Relaxed structures: Cmcm ScGe(001) on F-43m AlSb(110)

7 cells of ScGe(001) on 5 of AlSb(110), with [3-10] along [1-1-2]; the film is strained by −0.4% and −4.5% in the plane and +2.6% along its normal. The learned potential PET-MAD placed the film on the substrate, for up to three pairs of terminations. DFT then relaxed up to 6 Å on each side of the interface, with the rest of the substrate held and the rest of the film rigid, and the same atoms of each slab alone.

The interface (55 Al, 49 Ge, 55 Sb and 49 Sc atoms), relaxed in r2SCAN+rVV10:
208
Lattice="4.3594 6.1652 0 -13.0783 12.3304 0 0 0 50.4" pbc="T T F"
Sb -6.543 7.9 7.3
Sb -2.184 7.9 7.3
Sb 2.176 7.9 7.3
Sb -10.903 14.065 7.3
Sb -6.543 14.065 7.3
Al -0.007 0.486 8.11
Al -4.366 6.652 8.11
Al -0.007 6.652 8.11
Al -8.726 12.817 8.11
Al -4.366 12.817 8.11
Al -2.177 3.056 9.627
Al -6.537 9.221 9.627
Al -2.177 9.221 9.627
Al -10.896 15.386 9.627
Al -6.537 15.386 9.627
Sb -4.357 4.606 9.766
Sb 0.002 4.606 9.766
Sb -8.717 10.772 9.766
Sb -4.357 10.772 9.766
Sb -8.717 16.937 9.766
Al -0.001 0.021 11.926
Al -4.36 6.186 11.926
Al -0.001 6.186 11.926
Sb -6.538 7.736 11.88
Sb -2.178 7.736 11.88
Sb 2.181 7.736 11.88
Al -8.72 12.351 11.926
Al -4.36 12.351 11.926
Sb -10.897 13.901 11.88
Sb -6.538 13.901 11.88
Al -2.18 3.083 14.083
Al 2.18 3.083 14.083
Sb -4.359 4.624 14.083
Sb 0 4.624 14.083
Al -6.539 9.248 14.083
Al -2.18 9.248 14.083
Sb -8.719 10.789 14.083
Sb -4.359 10.789 14.083
Al -6.539 15.413 14.083
Sb -8.719 16.954 14.083
Al 0 0 16.262
Al -4.359 6.165 16.262
Al 0 6.165 16.262
Sb -6.539 7.707 16.262
Sb -2.18 7.707 16.262
Sb 2.18 7.707 16.262
Al -8.719 12.33 16.262
Al -4.359 12.33 16.262
Sb -10.899 13.872 16.262
Sb -6.539 13.872 16.262
Al -2.18 3.083 18.442
Al 2.18 3.083 18.442
Sb -4.359 4.624 18.442
Sb 0 4.624 18.442
Al -6.539 9.248 18.442
Al -2.18 9.248 18.442
Sb -8.719 10.789 18.442
Sb -4.359 10.789 18.442
Al -6.539 15.413 18.442
Sb -8.719 16.954 18.442
Al 0 0 20.622
Al -4.359 6.165 20.622
Al 0 6.165 20.622
Sb -6.539 7.707 20.622
Sb -2.18 7.707 20.622
Sb 2.18 7.707 20.622
Al -8.719 12.33 20.622
Al -4.359 12.33 20.622
Sb -10.899 13.872 20.622
Sb -6.539 13.872 20.622
Al -2.18 3.083 22.802
Al 2.18 3.083 22.802
Sb -4.359 4.624 22.802
Sb 0 4.624 22.802
Al -6.539 9.248 22.802
Al -2.18 9.248 22.802
Sb -8.719 10.789 22.802
Sb -4.359 10.789 22.802
Al -6.539 15.413 22.802
Sb -8.719 16.954 22.802
Sb -2.108 7.675 24.899
Al -4.377 12.422 24.881
Sb -6.605 13.829 24.909
Al 0.041 6.108 25.028
Al -4.323 6.208 24.954
Sb -6.529 7.738 24.959
Sb 2.198 7.694 25.02
Al -8.794 12.303 25.042
Sb -10.961 13.852 24.965
Al -8.734 18.431 25.064
Al -2.135 9.431 26.845
Al -6.631 9.392 27.043
Sb -4.37 10.823 26.963
Sb -4.243 4.669 27.142
Al -6.526 15.24 27.127
Al -10.86 15.421 27.098
Al -2.105 3.043 27.229
Sb 0.024 4.654 27.311
Sb -8.873 10.814 27.299
Sb -8.661 16.838 27.254
Al -4.29 6.444 29.144
Sb -2.23 8.206 29.126
Al -4.179 12.266 29.147
Al -0.033 6.618 29.223
Sb 2.703 7.308 29.187
Sb -6.538 7.88 29.165
Sb -6.461 13.616 29.229
Sb -10.46 13.884 29.285
Al -9.506 11.358 29.971
Al -9.171 16.898 29.992
Sc -8.88 8.396 31.318
Ge -7.435 11.033 31.342
Ge -7.027 16.441 31.263
Ge 2.208 3.213 31.364
Sc -5.258 9.273 31.435
Sc -12.143 12.962 31.429
Sc -8.302 13.809 31.411
Ge -1.491 2.343 31.544
Sc -2.145 4.987 31.526
Sc -1.566 10.098 31.476
Sc 1.6 5.871 31.562
Ge -4.594 6.443 31.604
Ge -0.772 7.372 31.597
Ge -3.875 11.773 31.553
Sc -9.623 11.124 33.276
Sc -8.95 16.43 33.291
Sc 0.351 3.18 33.409
Ge -4.113 4.851 33.425
Ge 3.37 6.73 33.411
Sc -2.806 7.511 33.447
Ge -7.26 9.326 33.353
Ge -3.494 10.115 33.396
Sc -5.912 11.967 33.429
Ge -10.291 13.752 33.353
Ge -6.52 14.607 33.373
Ge -0.357 5.76 33.487
Sc -6.553 6.659 33.459
Sc 0.913 8.428 33.478
Ge -1.421 2.278 35.338
Sc 1.635 5.777 35.349
Sc -5.274 9.305 35.334
Ge -7.693 11.101 35.319
Sc -12.066 12.858 35.312
Sc -8.338 13.742 35.297
Sc -4.613 14.602 35.336
Ge -10.733 15.493 35.294
Ge -7.008 16.372 35.276
Sc -2.134 4.894 35.378
Ge -4.566 6.671 35.354
Ge -0.826 7.543 35.368
Sc -1.519 10.172 35.357
Ge -3.947 11.959 35.357
Sc 0.323 3.17 37.262
Ge -4.105 4.927 37.263
Ge -0.369 5.808 37.263
Sc -6.528 6.693 37.262
Ge 3.368 6.689 37.263
Sc -2.791 7.573 37.262
Sc 0.946 8.454 37.262
Ge -7.219 9.331 37.263
Ge -3.482 10.212 37.263
Sc -9.641 11.096 37.262
Sc -5.905 11.977 37.262
Ge -10.333 13.735 37.263
Ge -6.596 14.615 37.263
Sc -9.019 16.381 37.262
Ge -1.42 2.223 39.166
Sc -2.113 4.847 39.162
Sc 1.624 5.728 39.162
Ge -4.533 6.627 39.166
Ge -0.797 7.507 39.166
Sc -5.227 9.251 39.162
Sc -1.49 10.132 39.162
Ge -7.647 11.03 39.166
Ge -3.911 11.911 39.166
Sc -12.078 12.774 39.162
Sc -8.341 13.655 39.162
Sc -4.604 14.536 39.162
Ge -10.761 15.434 39.166
Ge -7.025 16.315 39.166
Sc 0.346 3.084 41.128
Ge -4.095 4.868 41.105
Ge -0.358 5.749 41.105
Sc -6.505 6.607 41.128
Ge 3.378 6.63 41.105
Sc -2.768 7.488 41.128
Sc 0.968 8.368 41.128
Ge -7.209 9.272 41.105
Ge -3.472 10.153 41.105
Sc -9.619 11.011 41.128
Sc -5.882 11.891 41.128
Ge -10.323 13.676 41.105
Ge -6.586 14.556 41.105
Sc -8.996 16.295 41.128
Sc -2.108 4.812 42.969
Sc 1.629 5.693 42.969
Sc -5.222 9.216 42.969
Sc -1.485 10.096 42.969
Sc -12.072 12.739 42.969
Sc -8.336 13.619 42.969
Sc -4.599 14.5 42.969
Ge -1.351 1.957 43.123
Ge -4.465 6.36 43.123
Ge -0.729 7.241 43.123
Ge -7.579 10.764 43.123
Ge -3.842 11.645 43.123
Ge -10.693 15.168 43.123
Ge -6.956 16.049 43.123

The strained slab of Cmcm ScGe(001) alone (49 Ge and 49 Sc atoms), relaxed in r2SCAN+rVV10:
98
Lattice="4.3594 6.1652 0 -13.0783 12.3304 0 0 0 25.6" pbc="T T F"
Ge -1.343 1.983 6.916
Ge -4.456 6.387 6.916
Ge -0.72 7.268 6.916
Ge -7.57 10.79 6.916
Ge -3.834 11.671 6.916
Ge -10.684 15.194 6.916
Ge -6.947 16.075 6.916
Sc -2.108 4.825 7.071
Sc 1.628 5.706 7.071
Sc -5.222 9.229 7.071
Sc -1.486 10.11 7.071
Sc -12.073 12.752 7.071
Sc -8.336 13.633 7.071
Sc -4.599 14.514 7.071
Sc 0.338 3.12 8.923
Ge -4.108 4.918 8.927
Ge -0.371 5.799 8.927
Sc -6.512 6.643 8.922
Ge 3.366 6.68 8.927
Sc -2.776 7.524 8.923
Sc 0.961 8.404 8.923
Ge -7.222 9.322 8.927
Ge -3.485 10.203 8.927
Sc -9.626 11.046 8.923
Sc -5.889 11.927 8.922
Ge -10.336 13.726 8.927
Ge -6.599 14.607 8.927
Sc -9.003 16.331 8.923
Ge -1.433 2.284 10.876
Sc -2.122 4.899 10.884
Sc 1.615 5.779 10.884
Ge -4.547 6.688 10.876
Ge -0.81 7.569 10.876
Sc -5.236 9.302 10.884
Sc -1.499 10.183 10.884
Ge -7.661 11.092 10.876
Ge -3.924 11.973 10.876
Sc -12.087 12.825 10.884
Sc -8.35 13.706 10.884
Sc -4.613 14.587 10.884
Ge -10.774 15.496 10.876
Ge -7.038 16.376 10.876
Sc 0.321 3.18 12.802
Ge -4.107 4.937 12.803
Ge -0.37 5.818 12.803
Sc -6.529 6.703 12.802
Ge 3.366 6.699 12.803
Sc -2.793 7.583 12.802
Sc 0.944 8.464 12.802
Ge -7.221 9.341 12.803
Ge -3.484 10.222 12.803
Sc -9.643 11.106 12.802
Sc -5.907 11.987 12.802
Ge -10.335 13.745 12.803
Ge -6.598 14.625 12.803
Sc -9.021 16.391 12.802
Ge -1.422 2.233 14.706
Sc -2.115 4.857 14.703
Sc 1.622 5.738 14.703
Ge -4.535 6.636 14.706
Ge -0.799 7.517 14.706
Sc -5.229 9.261 14.703
Sc -1.492 10.142 14.703
Ge -7.649 11.04 14.706
Ge -3.913 11.921 14.706
Sc -12.08 12.784 14.703
Sc -8.343 13.665 14.703
Sc -4.606 14.546 14.703
Ge -10.763 15.444 14.706
Ge -7.027 16.325 14.706
Ge -4.097 4.878 16.645
Ge -0.36 5.759 16.645
Ge 3.376 6.64 16.645
Ge -7.211 9.282 16.645
Ge -3.474 10.163 16.645
Ge -10.325 13.686 16.645
Ge -6.588 14.566 16.645
Sc 0.344 3.094 16.668
Sc -6.507 6.617 16.668
Sc -2.77 7.498 16.668
Sc 0.966 8.378 16.668
Sc -9.621 11.021 16.668
Sc -5.884 11.901 16.668
Sc -8.998 16.305 16.668
Sc -2.11 4.822 18.509
Sc 1.627 5.703 18.509
Sc -5.224 9.226 18.509
Sc -1.487 10.106 18.509
Sc -12.074 12.748 18.509
Sc -8.338 13.629 18.509
Sc -4.601 14.51 18.509
Ge -1.353 1.967 18.663
Ge -4.467 6.37 18.663
Ge -0.731 7.251 18.663
Ge -7.581 10.774 18.663
Ge -3.844 11.655 18.663
Ge -10.695 15.178 18.663
Ge -6.958 16.059 18.663
